Relaxed surfaces of LiFeP (P4/nmm)

Miller indices refer to the conventional cell with roughly a = 3.7 Å, c = 5.8 Å. A slab's termination, or an adsorbate's site, needn't be the most stable one. Unless it was free, the lattice is the bulk crystal's, which may come from another functional.

A (001) slab with N added as an adsorbate (8 Fe, 8 Li, 1 N and 8 P atoms, net moment 0.3 μB), relaxed in RPBE with the first 14 atoms held:
25
Lattice="5.2274 0 0 0 5.2759 0 0 0 24.2158" pbc="T T F"
Li 2.614 1.319 5.915
Li 0 3.957 5.915
P 0 1.319 6.627
P 2.614 3.957 6.627
Fe 1.307 0 7.884
Fe 3.921 0 7.884
Fe 1.307 2.638 7.884
Fe 3.921 2.638 7.884
P 2.614 1.319 9.125
P 0 3.957 9.125
Li 0 1.319 9.942
Li 2.614 3.957 9.942
Li 2.614 1.319 11.774
Li 0 3.957 11.774
P 5.222 1.303 12.597
P 2.624 3.966 12.596
Fe 1.318 0.01 13.829
Fe 1.318 2.625 13.791
Fe 3.911 2.627 13.825
Fe 3.916 0.004 13.866
P 0.005 3.956 15.034
P 2.617 1.314 15.067
Li 0.064 1.659 16.249
Li 2.292 3.879 16.256
N 0.25 3.697 16.6

A (001) slab (8 Fe, 8 Li and 8 P atoms), relaxed in RPBE with the first 14 atoms held:
24
Lattice="5.2274 0 0 0 5.2759 0 0 0 24.2158" pbc="T T F"
Li 2.614 1.319 5.915
Li 0 3.957 5.915
P 0 1.319 6.627
P 2.614 3.957 6.627
Fe 1.307 0 7.884
Fe 3.921 0 7.884
Fe 1.307 2.638 7.884
Fe 3.921 2.638 7.884
P 2.614 1.319 9.125
P 0 3.957 9.125
Li 0 1.319 9.942
Li 2.614 3.957 9.942
Li 2.614 1.319 11.774
Li 0 3.957 11.774
P 0.001 1.32 12.591
P 2.612 3.957 12.591
Fe 1.306 0.001 13.838
Fe 3.92 0.001 13.837
Fe 1.306 2.639 13.839
Fe 3.92 2.639 13.837
P 2.614 1.32 15.106
P 5.226 3.958 15.106
Li 5.225 1.32 15.808
Li 2.613 3.959 15.808
